Relaxed structures: Fm-3m Cu(111) on C2/m Lu2Si2O7(110)

9 cells of Cu(111) on 2 of Lu2Si2O7(110), with [1-32] along [1-12]; the film is strained by +3.3% and +0.1% in the plane and −1.0% along its normal. The learned potential PET-MAD placed the film on the substrate, for up to three pairs of terminations. DFT then relaxed up to 6 Å on each side of the interface, with the rest of the substrate held and the rest of the film rigid, and the same atoms of each slab alone.

The strained slab of Fm-3m Cu(111) alone (Cu54), relaxed in r2SCAN+rVV10:
54
Lattice="3.995 5.4596 0 -5.4037 5.4596 0 0 0 23.04" pbc="T T F"
Cu -0.728 2.402 6.473
Cu 1.804 3.009 6.473
Cu -2.529 4.222 6.473
Cu 0.003 4.829 6.473
Cu 2.535 5.436 6.473
Cu -4.33 6.042 6.473
Cu -1.798 6.649 6.473
Cu 0.735 7.255 6.473
Cu -1.066 9.075 6.473
Cu -0.354 0.958 8.475
Cu -2.155 2.777 8.476
Cu 0.376 3.385 8.476
Cu 2.91 3.99 8.475
Cu -3.957 4.598 8.476
Cu -1.425 5.204 8.476
Cu 1.108 5.811 8.476
Cu -3.226 7.024 8.476
Cu -0.693 7.63 8.475
Cu 0.759 1.952 10.505
Cu -1.042 3.772 10.505
Cu 1.491 4.378 10.504
Cu -2.843 5.592 10.504
Cu -0.31 6.198 10.505
Cu 2.222 6.805 10.505
Cu -2.112 8.018 10.504
Cu 0.421 8.625 10.504
Cu -1.381 10.444 10.504
Cu -0.66 2.321 12.528
Cu 1.872 2.927 12.528
Cu -2.462 4.141 12.528
Cu 0.071 4.747 12.528
Cu 2.603 5.354 12.528
Cu -4.263 5.96 12.528
Cu -1.73 6.567 12.528
Cu 0.802 7.174 12.528
Cu -0.999 8.994 12.528
Cu -0.286 0.892 14.539
Cu -2.087 2.712 14.539
Cu 0.445 3.318 14.539
Cu -3.888 4.532 14.539
Cu -1.356 5.138 14.539
Cu 1.177 5.745 14.539
Cu -3.157 6.958 14.539
Cu -0.625 7.565 14.539
Cu -2.426 9.385 14.539
Cu 0.815 1.882 16.539
Cu -0.986 3.702 16.539
Cu 1.547 4.309 16.539
Cu -2.787 5.522 16.539
Cu -0.255 6.128 16.539
Cu 2.278 6.735 16.539
Cu -2.056 7.948 16.539
Cu 0.477 8.555 16.539
Cu -1.325 10.375 16.539
